Relaxed structures from a DFT study of an O vacancy in amorphous In-Zn oxide (In:Zn = 1:5)

They can include metastable forms and reference structures, such as a clean host or a free molecule. Learned potentials proposed many of the starting structures, and made any amorphous part.

A periodic cell (In12O77Zn60, charge +2), relaxed in r2SCAN:
149
Lattice="12.2896 0 0 0 12.2896 0 0 0 12.2896" pbc="T T T"
Zn 5.663 0.269 0.003
Zn 9.602 5.201 0.013
O 3.801 0.663 0.118
Zn 6.915 3.333 0.319
O 0.883 8.125 0.439
O 7.111 1.374 0.531
Zn 11.311 8.89 0.619
O 10.536 7.047 0.699
O 9.211 9.666 0.69
O 10.201 0.6 0.757
O 0.472 1.613 0.766
Zn 2.532 5.139 0.888
O 6.585 7.254 0.959
O 6.437 11.068 1.201
O 3.188 3.346 1.343
Zn 4.67 7.796 1.287
Zn 2.765 11.845 1.255
Zn 7.854 8.657 1.461
O 0.756 5.52 1.624
Zn 11.06 1.98 1.719
O 11.749 10.618 1.725
Zn 9.876 11.171 1.74
Zn 1.712 2.372 2.019
O 8.855 5.361 1.961
O 3.394 6.527 2.029
Zn 7.566 0.316 2.101
O 6.503 4.091 2.069
Zn 1.509 7.335 2.057
Zn 6.99 5.976 2.392
Zn 4.82 3.328 2.504
Zn 10.12 6.864 2.549
O 4.671 9.067 2.83
O 10.872 3.309 3.001
Zn 6.212 10.301 2.966
O 2.624 11.466 3.066
In 8.704 3.714 3.23
Zn 12.186 5.042 3.255
O 7.471 8.808 3.336
Zn 2.948 9.562 3.309
O 8.825 11.534 3.268
O 7.99 1.789 3.389
O 4.614 1.701 3.541
O 1.329 8.637 3.475
Zn 12.076 9.893 3.498
O 10.547 8.626 3.66
O 1.306 2.056 3.854
Zn 3.328 5.884 3.907
O 10.689 5.881 4.125
Zn 9.026 9.768 4.062
Zn 4.174 12.157 4.105
O 4.299 4.291 4.242
Zn 5.395 7.94 4.246
O 5.986 11.645 4.339
Zn 1.336 0.064 4.438
O 6.678 6.396 4.396
O 1.423 5.572 4.488
Zn 9.184 0.647 4.618
Zn 6.413 1.407 4.557
Zn 11.848 2.697 4.663
In 3.174 2.586 4.929
O 10.95 1.099 5.078
O 3.646 7.466 5.119
Zn 1.741 7.607 5.089
Zn 10.954 7.543 5.236
O 0.227 10.897 5.171
O 8.233 3.98 5.387
In 6.057 4.637 5.444
O 2.954 0.535 5.497
Zn 9.817 5.076 5.763
In 7.683 7.796 5.919
O 5.941 8.998 5.881
O 7.83 0.63 6.027
O 8.633 9.747 5.961
O 5.837 2.594 6.064
O 11.514 4.02 6.124
O 0.263 7.582 6.3
In 6.749 11.03 6.279
Zn 11.675 0.029 6.429
O 9.512 6.891 6.446
In 0.916 5.252 6.51
O 2.21 3.457 6.56
Zn 0.634 9.546 6.59
Zn 4.232 8.579 6.749
O 2.625 9.735 6.776
O 5.1 5.581 7.012
Zn 2.815 11.718 7.083
In 7.773 2.418 7.201
O 4.941 11.805 7.233
Zn 5.002 1.411 7.457
O 1.024 0.565 7.579
Zn 3.619 4.579 7.604
Zn 9.432 10.215 7.683
Zn 10.949 3.241 7.804
O 10.65 11.673 7.925
O 7.373 7.349 8.028
O 2.111 5.713 8.114
O 7.536 10.646 8.273
In 1.923 2.299 8.394
O 9.464 2.29 8.484
O 4.026 2.8 8.493
Zn 6.246 5.831 8.52
O 0.402 9.821 8.519
O 7.144 4.09 8.612
O 10.115 4.966 8.569
O 6.581 1.439 8.724
In 9.309 6.865 8.707
O 4.821 9.018 8.654
Zn 2.341 9.518 8.752
Zn 6.774 8.972 8.909
Zn 4.76 10.987 9.009
Zn 0.193 11.687 8.964
O 0.185 3.353 9.056
O 9.837 8.841 9.126
O 2.846 11.428 9.155
Zn 10.058 0.643 9.275
Zn 7.184 12.123 9.517
Zn 5.786 2.977 9.563
Zn 8.706 4.054 9.803
Zn 11.621 5.056 9.779
Zn 11.782 8.688 9.778
Zn 1.794 6.426 9.862
O 2.452 8.232 10.124
O 12.167 6.833 10.243
O 5.551 6.456 10.293
Zn 4.378 8.021 10.286
O 11.8 0.633 10.406
O 2.171 1.984 10.559
O 5.682 11.486 10.632
O 8.837 12.089 10.569
O 8.681 6.035 10.672
Zn 2.729 0.063 10.794
O 7.28 8.951 10.854
In 9.166 9.978 10.894
Zn 4.439 5.123 11.004
In 0.2 2.57 11.104
O 11.287 10.023 11.205
O 2.604 5.253 11.253
O 5.286 3.428 11.376
Zn 7.183 6.995 11.361
O 8.652 3.335 11.633
O 11.461 4.352 11.629
Zn 8.827 1.351 11.836
Zn 3.563 2.555 11.845
Zn 2.208 9.178 11.841
Zn 5.922 9.972 11.899
O 4.261 8.934 12.064
O 1.769 11.113 12.052
Zn 12.211 6.293 12.24
In 12.036 11.792 12.22

A periodic cell (In12O77Zn60, charge +2), relaxed in HSE06:
149
Lattice="12.2896 0 0 0 12.2896 0 0 0 12.2896" pbc="T T T"
Zn 5.663 0.25 0.009
Zn 9.601 5.203 0.021
O 3.802 0.655 0.127
Zn 6.909 3.315 0.318
O 0.882 8.128 0.438
O 7.111 1.359 0.533
Zn 11.309 8.889 0.612
O 10.539 7.038 0.707
O 9.214 9.667 0.678
O 10.207 0.598 0.751
O 0.472 1.621 0.758
Zn 2.536 5.144 0.89
O 6.588 7.258 0.959
O 6.44 11.046 1.198
Zn 2.758 11.82 1.245
O 3.186 3.35 1.349
Zn 4.673 7.805 1.293
Zn 7.832 8.69 1.451
O 0.761 5.521 1.626
Zn 11.067 1.986 1.706
O 11.757 10.624 1.719
Zn 9.886 11.167 1.733
Zn 1.699 2.389 2.014
O 8.854 5.351 1.98
O 3.4 6.527 2.034
Zn 1.522 7.337 2.045
Zn 7.566 0.314 2.108
O 6.495 4.095 2.058
Zn 6.994 5.973 2.387
Zn 4.815 3.342 2.52
Zn 10.117 6.867 2.556
O 4.67 9.064 2.839
O 10.867 3.302 3.005
Zn 6.2 10.303 2.972
O 2.651 11.464 3.066
In 8.709 3.71 3.235
Zn 12.194 5.05 3.258
O 7.466 8.813 3.327
Zn 2.955 9.563 3.342
O 8.835 11.535 3.258
O 7.992 1.797 3.388
O 1.337 8.633 3.467
Zn 12.082 9.884 3.493
O 4.62 1.726 3.57
O 10.543 8.636 3.664
O 1.306 2.065 3.85
Zn 3.342 5.889 3.916
O 10.705 5.892 4.124
Zn 9.011 9.769 4.062
Zn 4.181 12.185 4.112
O 4.301 4.292 4.267
Zn 5.407 7.948 4.257
O 5.991 11.652 4.34
Zn 1.361 0.062 4.43
O 6.68 6.4 4.412
O 1.433 5.566 4.498
Zn 9.175 0.645 4.617
Zn 6.425 1.418 4.571
Zn 11.829 2.682 4.669
In 3.155 2.595 4.921
O 10.937 1.095 5.096
O 3.644 7.48 5.115
Zn 1.733 7.59 5.071
Zn 10.945 7.548 5.241
O 0.244 10.902 5.164
O 8.235 3.999 5.357
In 6.068 4.639 5.448
O 2.958 0.556 5.503
Zn 9.817 5.088 5.745
In 7.68 7.799 5.934
O 5.951 9.003 5.889
O 7.826 0.628 6.033
O 8.626 9.739 5.961
O 5.877 2.61 6.081
O 11.514 4.031 6.126
O 0.264 7.59 6.288
In 6.747 11.034 6.276
Zn 11.679 0.012 6.423
O 9.502 6.893 6.449
In 0.917 5.238 6.502
O 2.203 3.448 6.555
Zn 0.645 9.541 6.592
Zn 4.232 8.596 6.745
O 2.628 9.745 6.778
O 5.11 5.556 7.016
Zn 2.816 11.724 7.083
In 7.77 2.402 7.221
O 4.945 11.807 7.222
Zn 5.012 1.413 7.445
O 1.029 0.573 7.583
Zn 3.613 4.57 7.588
Zn 9.422 10.212 7.687
Zn 10.946 3.262 7.814
O 10.653 11.662 7.919
O 7.38 7.343 8.03
O 2.092 5.689 8.104
O 7.526 10.646 8.26
In 1.916 2.302 8.393
O 9.467 2.282 8.461
O 4.009 2.786 8.479
Zn 6.253 5.824 8.519
O 0.4 9.821 8.52
O 7.14 4.078 8.623
O 10.11 4.975 8.59
O 6.578 1.43 8.725
In 9.302 6.863 8.713
O 4.826 9.022 8.656
Zn 2.337 9.54 8.755
Zn 6.776 8.97 8.905
Zn 4.757 10.989 8.997
Zn 0.19 11.69 8.954
O 0.185 3.342 9.061
O 9.826 8.83 9.133
O 2.852 11.44 9.159
Zn 10.061 0.637 9.261
Zn 7.183 12.113 9.519
Zn 5.769 2.964 9.552
Zn 8.692 4.067 9.815
Zn 11.612 5.048 9.799
Zn 11.776 8.683 9.773
Zn 1.798 6.426 9.851
O 2.452 8.235 10.107
O 12.173 6.824 10.242
O 5.546 6.455 10.287
Zn 4.371 8.02 10.278
O 11.801 0.63 10.411
O 2.169 1.991 10.557
O 5.677 11.487 10.626
O 8.842 12.081 10.556
O 8.676 6.04 10.677
Zn 2.722 0.072 10.799
O 7.288 8.961 10.85
In 9.168 9.979 10.894
Zn 4.454 5.117 11.015
In 0.202 2.558 11.097
O 11.278 10.023 11.202
O 2.624 5.283 11.261
O 5.279 3.416 11.368
Zn 7.173 7.006 11.354
O 8.649 3.329 11.638
O 11.467 4.326 11.634
Zn 8.822 1.339 11.84
Zn 2.202 9.17 11.825
Zn 3.561 2.545 11.859
Zn 5.909 9.97 11.879
O 1.755 11.114 12.045
O 4.256 8.928 12.06
Zn 12.211 6.295 12.244
In 12.027 11.784 12.212

A periodic cell (In12O77Zn60, charge +2), relaxed in r2SCAN:
149
Lattice="12.2896 0 0 0 12.2896 0 0 0 12.2896" pbc="T T T"
Zn 9.501 5.151 0.019
Zn 5.778 0.156 0.132
O 3.874 0.569 0.197
Zn 6.834 3.33 0.291
O 0.74 8.112 0.281
O 10.403 7.028 0.608
Zn 11.203 8.884 0.567
O 0.569 1.443 0.708
O 7.129 1.381 0.684
O 9.227 9.709 0.721
Zn 2.316 5.169 0.801
O 6.549 7.337 0.956
O 6.478 10.777 0.981
O 10.03 0.806 1.065
O 2.942 3.395 1.175
Zn 4.613 7.811 1.236
Zn 2.846 11.647 1.284
Zn 7.609 8.946 1.371
O 0.594 5.635 1.574
O 11.736 10.635 1.706
O 6.107 4.263 1.769
Zn 9.872 11.208 1.755
O 3.267 6.583 1.921
Zn 1.401 7.421 1.932
Zn 11.427 1.822 2.009
O 8.764 5.298 1.952
Zn 1.972 2.03 2.136
Zn 8.221 0.911 2.179
Zn 6.926 5.92 2.268
Zn 4.553 3.455 2.367
Zn 10.013 6.911 2.463
O 4.704 9.156 2.708
Zn 6.124 10.58 2.848
O 11.043 3.35 3.1
O 2.687 11.298 3.114
O 3.763 1.82 3.16
Zn 12.157 5.066 3.241
O 7.393 9.076 3.311
O 1.258 8.646 3.404
O 9.037 11.76 3.428
Zn 3.026 9.385 3.525
Zn 12.015 9.853 3.464
O 0.702 1.558 3.555
O 8.221 2.161 3.644
In 9.13 4.084 3.62
O 10.457 8.617 3.633
Zn 3.327 5.994 3.791
Zn 4.112 0.046 4.013
O 10.49 5.821 4.05
Zn 5.625 8.106 4.057
Zn 8.999 9.869 4.052
O 4.309 4.412 4.178
O 5.954 11.908 4.246
O 1.411 5.57 4.444
O 6.748 6.458 4.369
Zn 1.346 12.204 4.365
Zn 6.653 1.454 4.597
Zn 11.908 2.669 4.763
Zn 9.322 0.775 4.853
O 3.582 7.702 4.886
Zn 1.632 7.556 4.979
In 3.38 2.67 5.067
Zn 10.84 7.453 5.17
O 0.096 10.886 5.173
In 6.053 4.705 5.395
O 2.889 0.607 5.464
O 8.182 4.073 5.71
O 10.787 1.514 5.848
O 5.52 2.543 5.769
O 5.927 9.054 5.827
In 7.671 7.835 5.968
O 8.591 9.82 5.959
O 7.798 0.706 6.102
O 11.483 4.098 6.161
O 0.185 7.545 6.22
In 6.722 11.061 6.236
Zn 9.753 5.075 6.449
O 2.119 3.438 6.506
In 0.876 5.272 6.48
O 9.504 7.004 6.517
Zn 11.694 12.221 6.46
Zn 4.181 8.66 6.614
Zn 0.565 9.481 6.561
O 2.551 9.776 6.698
O 5.059 5.568 6.977
Zn 2.758 11.745 7.032
O 4.901 11.782 7.139
In 7.835 2.481 7.298
Zn 5.015 1.381 7.363
O 0.998 0.52 7.598
Zn 11.066 2.751 7.571
Zn 3.567 4.591 7.598
Zn 9.369 10.248 7.706
O 7.33 7.348 8.044
O 10.59 11.691 7.978
O 2.075 5.715 8.07
O 7.458 10.68 8.262
In 1.922 2.251 8.38
O 4.003 2.777 8.368
O 9.965 5.031 8.466
Zn 6.198 5.826 8.508
O 0.344 9.816 8.48
O 6.54 1.441 8.648
O 9.478 2.341 8.607
O 7.069 4.073 8.614
O 4.76 8.995 8.571
Zn 2.3 9.55 8.685
In 9.261 6.949 8.853
Zn 6.712 8.985 8.884
Zn 4.742 10.969 8.922
O 0.119 3.215 8.974
Zn 0.137 11.667 9.003
O 2.842 11.427 9.119
O 9.776 8.92 9.167
Zn 10.022 0.647 9.35
Zn 5.699 2.946 9.523
Zn 7.131 12.148 9.529
Zn 11.538 4.906 9.608
Zn 8.675 4.058 9.781
Zn 1.649 6.407 9.809
Zn 11.742 8.694 9.768
O 2.343 8.204 9.993
O 11.987 6.766 10.091
Zn 4.257 7.904 10.143
O 5.481 6.399 10.279
O 11.75 0.599 10.457
O 2.185 1.9 10.518
O 5.585 11.544 10.583
O 8.759 12.149 10.636
O 8.585 6.014 10.684
O 7.255 8.95 10.802
Zn 2.865 12.279 10.814
In 9.113 10.039 10.931
Zn 4.362 5.062 11.038
In 0.224 2.522 11.127
O 2.525 5.313 11.176
O 11.261 10.065 11.178
O 5.201 3.35 11.313
Zn 7.092 7.002 11.376
O 11.432 4.308 11.504
O 8.566 3.352 11.61
Zn 2.151 9.097 11.743
Zn 5.733 9.901 11.688
Zn 8.85 1.43 11.87
Zn 3.532 2.448 11.868
O 4.155 8.82 11.929
O 1.853 11.03 12.031
Zn 12.059 6.264 12.123
In 12.155 11.747 12.231

A periodic cell (In12O77Zn60, charge +2), relaxed in HSE06:
149
Lattice="12.2896 0 0 0 12.2896 0 0 0 12.2896" pbc="T T T"
Zn 9.488 5.154 0.029
Zn 5.778 0.153 0.134
O 3.873 0.567 0.199
Zn 6.815 3.314 0.276
O 0.735 8.119 0.283
O 10.399 7.018 0.621
Zn 11.195 8.883 0.562
O 0.561 1.429 0.694
O 7.127 1.378 0.688
O 9.222 9.722 0.711
Zn 2.317 5.172 0.801
O 6.553 7.344 0.955
O 6.449 10.771 0.987
O 10.012 0.823 1.078
O 2.935 3.396 1.171
Zn 4.614 7.822 1.239
Zn 2.859 11.62 1.272
Zn 7.596 8.97 1.366
O 0.595 5.638 1.572
O 6.076 4.279 1.727
O 11.736 10.648 1.699
Zn 9.877 11.218 1.75
O 3.272 6.583 1.927
Zn 1.41 7.42 1.922
Zn 11.435 1.82 2.003
O 8.758 5.288 1.981
Zn 1.969 2.038 2.135
Zn 8.243 0.945 2.186
Zn 6.923 5.909 2.246
Zn 4.538 3.478 2.373
Zn 10.004 6.911 2.476
O 4.708 9.145 2.724
Zn 6.122 10.573 2.86
O 11.046 3.348 3.107
O 2.711 11.297 3.109
O 3.758 1.841 3.174
Zn 12.159 5.067 3.235
O 7.399 9.08 3.308
O 1.267 8.647 3.394
O 9.049 11.762 3.429
O 0.7 1.553 3.543
Zn 3.035 9.382 3.55
Zn 12.021 9.848 3.458
In 9.148 4.087 3.636
O 10.458 8.621 3.638
O 8.222 2.179 3.655
Zn 3.337 6.001 3.799
Zn 4.114 0.067 4.014
O 10.494 5.815 4.053
Zn 5.645 8.112 4.068
Zn 8.995 9.873 4.058
O 4.322 4.419 4.191
O 5.955 11.913 4.249
O 1.414 5.565 4.448
O 6.752 6.46 4.4
Zn 1.367 12.208 4.352
Zn 6.658 1.455 4.61
Zn 11.902 2.655 4.761
Zn 9.313 0.777 4.86
O 3.574 7.706 4.895
Zn 1.62 7.545 4.958
In 3.394 2.676 5.072
Zn 10.832 7.449 5.175
O 0.114 10.89 5.166
In 6.057 4.711 5.408
O 2.896 0.62 5.469
O 8.178 4.069 5.718
O 10.794 1.502 5.845
O 5.517 2.553 5.763
O 5.936 9.057 5.836
In 7.669 7.838 5.983
O 8.581 9.814 5.963
O 7.793 0.712 6.111
O 11.48 4.103 6.165
O 0.187 7.546 6.208
In 6.722 11.062 6.238
O 2.117 3.43 6.489
Zn 9.747 5.079 6.468
In 0.874 5.26 6.467
O 9.492 7.005 6.519
Zn 11.706 12.216 6.457
Zn 4.185 8.669 6.616
Zn 0.574 9.476 6.562
O 2.554 9.777 6.702
O 5.063 5.542 6.989
Zn 2.762 11.743 7.029
O 4.91 11.779 7.133
Zn 5.026 1.379 7.348
In 7.84 2.481 7.308
O 1.005 0.524 7.601
Zn 11.072 2.746 7.566
Zn 3.553 4.583 7.586
Zn 9.364 10.245 7.711
O 7.337 7.346 8.047
O 10.595 11.682 7.97
O 2.046 5.681 8.065
O 7.455 10.684 8.253
In 1.914 2.252 8.375
O 3.983 2.76 8.351
O 9.96 5.043 8.481
Zn 6.205 5.824 8.511
O 0.342 9.812 8.48
O 6.542 1.441 8.635
O 9.481 2.335 8.593
O 7.066 4.064 8.616
O 4.769 9 8.578
Zn 2.295 9.564 8.688
In 9.253 6.948 8.864
Zn 6.719 8.988 8.883
Zn 4.739 10.971 8.916
O 0.12 3.199 8.973
Zn 0.137 11.666 8.993
O 2.847 11.433 9.12
O 9.767 8.91 9.177
Zn 10.028 0.638 9.34
Zn 5.679 2.938 9.499
Zn 7.13 12.148 9.524
Zn 11.534 4.895 9.619
Zn 8.663 4.066 9.787
Zn 1.657 6.406 9.802
Zn 11.739 8.686 9.765
O 2.347 8.204 9.979
O 11.996 6.756 10.096
Zn 4.256 7.908 10.143
O 5.481 6.402 10.275
O 11.75 0.586 10.465
O 2.175 1.903 10.511
O 5.587 11.55 10.577
O 8.762 12.149 10.626
O 8.58 6.024 10.689
O 7.263 8.966 10.8
Zn 2.858 12.286 10.815
In 9.117 10.046 10.932
In 0.221 2.503 11.118
Zn 4.382 5.065 11.056
O 2.551 5.345 11.185
O 11.253 10.064 11.178
O 5.188 3.337 11.291
Zn 7.085 7.02 11.369
O 11.448 4.278 11.502
O 8.561 3.358 11.612
Zn 2.149 9.082 11.731
Zn 5.729 9.91 11.677
Zn 8.84 1.429 11.874
Zn 3.522 2.444 11.868
O 4.156 8.821 11.928
O 1.855 11.022 12.024
Zn 12.054 6.264 12.126
In 12.17 11.73 12.224

A periodic cell (In12O77Zn60, charge +2), relaxed in r2SCAN:
149
Lattice="12.2896 0 0 0 12.2896 0 0 0 12.2896" pbc="T T T"
Zn 9.511 5.057 0.034
Zn 5.77 0.082 0.093
O 3.897 0.575 0.089
Zn 6.802 3.258 0.24
O 0.758 8.134 0.438
O 10.379 6.957 0.62
Zn 11.193 8.839 0.639
O 7.077 1.344 0.702
O 0.499 1.405 0.782
Zn 2.334 5.229 0.789
O 9.243 9.675 0.75
O 9.944 0.749 0.991
O 6.57 7.364 1.013
O 6.441 10.732 1.013
O 2.872 3.401 1.082
Zn 2.811 11.835 1.237
O 5.754 4.553 1.277
Zn 4.623 7.757 1.332
Zn 7.625 8.952 1.446
O 0.615 5.644 1.603
O 11.76 10.631 1.744
Zn 11.197 1.96 1.761
Zn 9.898 11.185 1.768
O 8.679 5.18 1.983
O 3.266 6.561 2.047
Zn 1.902 2.076 2.08
Zn 1.418 7.403 2.088
Zn 8.17 0.851 2.189
Zn 4.518 3.515 2.312
Zn 6.871 5.879 2.269
Zn 10.022 6.818 2.463
O 4.673 9.118 2.83
Zn 6.108 10.535 2.896
O 3.76 1.883 3.081
O 11.017 3.26 3.078
O 2.633 11.515 3.072
Zn 12.225 4.936 3.228
Zn 2.947 9.633 3.196
O 7.383 9.054 3.386
O 9.033 11.725 3.412
Zn 12.055 9.837 3.494
O 8.191 2.129 3.632
O 10.506 8.585 3.624
O 1.373 8.679 3.553
In 9.128 4.049 3.69
O 1.061 1.872 3.875
Zn 3.248 5.883 3.887
Zn 4.138 0.217 4.034
O 10.576 5.762 4
Zn 9.034 9.833 4.056
O 4.371 4.303 4.201
Zn 5.522 8.027 4.198
O 5.922 11.878 4.268
O 1.541 4.949 4.388
O 6.747 6.362 4.355
Zn 1.383 0.012 4.499
Zn 6.689 1.38 4.661
Zn 9.337 0.716 4.848
Zn 11.881 2.74 4.805
In 2.836 2.835 4.815
O 3.784 7.298 5.142
Zn 10.992 7.382 5.116
O 0.058 10.971 5.153
Zn 2.114 8.161 5.361
O 2.985 0.707 5.548
In 6.051 4.665 5.481
O 8.279 4.096 5.719
O 10.758 1.553 5.832
In 7.8 7.763 5.927
O 5.889 2.575 5.976
O 5.997 8.853 5.955
O 8.641 9.772 5.962
O 7.859 0.542 6.111
O 0.383 7.504 6.075
O 11.548 4.148 6.212
In 6.715 10.937 6.249
In 0.978 5.368 6.418
Zn 11.659 0.005 6.499
Zn 9.805 5.065 6.494
O 9.647 6.999 6.506
O 2.126 3.475 6.644
Zn 0.367 9.563 6.588
O 2.398 9.704 6.598
Zn 4.638 7.696 6.921
Zn 2.8 11.644 6.986
O 5.098 5.66 7.109
O 4.91 11.685 7.138
Zn 4.958 1.327 7.277
In 7.782 2.39 7.258
O 1.005 0.453 7.594
Zn 11.048 2.835 7.616
Zn 3.598 4.539 7.666
Zn 9.373 10.182 7.729
O 2.19 5.831 8.042
O 7.397 7.234 8.034
O 10.607 11.623 7.988
O 7.449 10.547 8.277
In 1.926 2.189 8.362
O 4.012 2.718 8.363
O 10.026 4.983 8.519
O 0.33 9.722 8.503
O 6.512 1.334 8.621
O 9.463 2.289 8.583
O 7.093 3.991 8.633
O 4.774 8.718 8.635
Zn 2.321 9.36 8.555
Zn 6.284 5.736 8.697
In 9.297 6.891 8.889
Zn 6.743 8.848 8.924
Zn 4.731 10.742 8.856
O 0.131 3.179 9.022
Zn 0.173 11.588 9.004
O 2.841 11.268 9.053
O 9.821 8.854 9.199
Zn 10.003 0.593 9.326
Zn 5.686 2.85 9.485
Zn 7.062 12.043 9.496
Zn 11.584 4.871 9.694
Zn 8.698 3.963 9.774
Zn 11.795 8.606 9.833
Zn 1.799 6.335 9.859
O 2.333 8.211 10.041
O 12.119 6.686 10.197
Zn 4.213 7.706 10.31
O 5.597 6.34 10.433
O 11.735 0.511 10.466
O 2.16 1.8 10.491
O 5.521 11.399 10.553
O 8.72 12.076 10.594
O 8.63 5.952 10.715
Zn 2.949 12.173 10.724
O 7.29 8.909 10.835
In 9.134 9.989 10.946
In 0.213 2.425 11.104
O 11.278 9.977 11.221
O 5.225 3.196 11.268
O 2.882 5.516 11.27
Zn 7.193 6.991 11.463
O 8.567 3.283 11.619
O 11.448 4.209 11.583
Zn 4.736 5.058 11.628
Zn 5.726 9.806 11.714
Zn 8.757 1.343 11.812
Zn 3.509 2.449 11.783
Zn 2.149 9.076 11.793
O 4.142 8.751 12.028
O 1.875 11.029 12.026
Zn 12.086 6.266 12.188
In 12.171 11.667 12.231

A periodic cell (In12O77Zn60, charge +2), relaxed in HSE06:
149
Lattice="12.2896 0 0 0 12.2896 0 0 0 12.2896" pbc="T T T"
Zn 9.503 5.058 0.036
Zn 5.767 0.079 0.103
O 3.894 0.57 0.087
Zn 6.788 3.244 0.228
O 0.755 8.146 0.447
O 10.378 6.955 0.63
Zn 11.185 8.845 0.637
O 7.076 1.339 0.705
O 9.238 9.692 0.745
O 0.503 1.4 0.773
Zn 2.345 5.229 0.797
O 9.931 0.769 1.006
O 6.572 7.365 1.016
O 6.413 10.724 1.023
O 2.879 3.401 1.084
Zn 2.81 11.807 1.213
O 5.761 4.539 1.28
Zn 4.624 7.771 1.337
Zn 7.614 8.97 1.442
O 0.62 5.645 1.596
Zn 11.21 1.971 1.748
O 11.764 10.649 1.737
Zn 9.904 11.198 1.766
O 8.682 5.175 2.004
Zn 1.902 2.088 2.082
O 3.273 6.561 2.057
Zn 1.428 7.402 2.083
Zn 8.191 0.881 2.195
Zn 4.514 3.526 2.323
Zn 6.875 5.87 2.255
Zn 10.014 6.819 2.472
O 4.676 9.109 2.848
Zn 6.111 10.524 2.914
O 3.759 1.893 3.094
O 11.019 3.26 3.082
O 2.647 11.512 3.053
Zn 12.227 4.942 3.221
Zn 2.957 9.636 3.223
O 7.393 9.055 3.384
O 9.047 11.728 3.414
Zn 12.066 9.833 3.487
O 8.197 2.142 3.643
O 10.512 8.592 3.625
O 1.385 8.676 3.553
In 9.142 4.052 3.7
O 1.07 1.881 3.874
Zn 3.253 5.879 3.9
Zn 4.138 0.221 4.028
O 10.58 5.758 3.999
Zn 9.033 9.838 4.063
O 4.369 4.296 4.221
Zn 5.531 8.023 4.21
O 5.924 11.887 4.269
O 1.532 4.965 4.396
O 6.747 6.359 4.375
Zn 1.395 0.013 4.478
Zn 6.7 1.383 4.671
Zn 11.88 2.737 4.805
In 2.84 2.821 4.818
Zn 9.333 0.723 4.854
Zn 10.984 7.378 5.115
O 0.073 10.973 5.149
O 3.783 7.3 5.151
Zn 2.103 8.14 5.366
O 2.985 0.698 5.544
In 6.054 4.669 5.486
O 8.283 4.099 5.713
O 10.774 1.541 5.828
In 7.799 7.771 5.939
O 5.905 2.589 5.981
O 6.011 8.858 5.96
O 8.633 9.773 5.966
O 7.858 0.548 6.12
O 0.375 7.496 6.075
O 11.54 4.153 6.215
In 6.72 10.943 6.252
In 0.966 5.355 6.412
Zn 11.675 -0.001 6.497
Zn 9.797 5.073 6.505
O 9.633 7.005 6.5
O 2.119 3.459 6.627
Zn 0.379 9.557 6.589
O 2.398 9.692 6.599
Zn 4.65 7.703 6.918
Zn 2.809 11.632 6.982
O 5.099 5.651 7.108
O 4.922 11.686 7.13
Zn 4.969 1.329 7.273
In 7.776 2.394 7.264
O 1.012 0.458 7.603
Zn 11.05 2.829 7.61
Zn 3.587 4.535 7.645
Zn 9.367 10.184 7.735
O 2.156 5.791 8.037
O 7.406 7.235 8.037
O 10.609 11.62 7.981
O 3.995 2.71 8.349
O 7.443 10.552 8.272
In 1.918 2.194 8.355
O 10.02 4.999 8.53
O 0.323 9.723 8.505
O 6.514 1.338 8.618
O 9.458 2.288 8.566
O 7.087 3.988 8.633
O 4.787 8.721 8.637
Zn 2.311 9.376 8.565
Zn 6.288 5.738 8.689
Zn 4.738 10.743 8.848
In 9.287 6.891 8.904
Zn 6.753 8.849 8.926
O 0.13 3.165 9.02
O 2.855 11.268 9.047
Zn 0.163 11.591 8.997
O 9.808 8.846 9.21
Zn 10.002 0.59 9.314
Zn 5.668 2.849 9.468
Zn 7.064 12.046 9.496
Zn 11.572 4.859 9.708
Zn 8.689 3.966 9.772
Zn 11.785 8.603 9.829
Zn 1.794 6.332 9.851
O 2.338 8.201 10.03
O 12.117 6.678 10.203
Zn 4.217 7.714 10.308
O 5.596 6.339 10.426
O 11.733 0.505 10.477
O 2.155 1.805 10.481
O 5.527 11.402 10.549
O 8.725 12.076 10.588
O 8.626 5.961 10.72
Zn 2.943 12.181 10.715
O 7.298 8.92 10.837
In 9.134 9.995 10.951
In 0.215 2.41 11.093
O 11.267 9.98 11.222
O 5.214 3.194 11.255
O 2.877 5.523 11.274
Zn 7.181 7.002 11.458
O 8.559 3.285 11.615
O 11.453 4.173 11.58
Zn 4.726 5.05 11.6
Zn 5.724 9.814 11.709
Zn 8.749 1.342 11.82
Zn 3.504 2.442 11.787
Zn 2.148 9.061 11.781
O 4.143 8.751 12.027
O 1.869 11.022 12.006
Zn 12.083 6.28 12.194
In 12.179 11.656 12.223
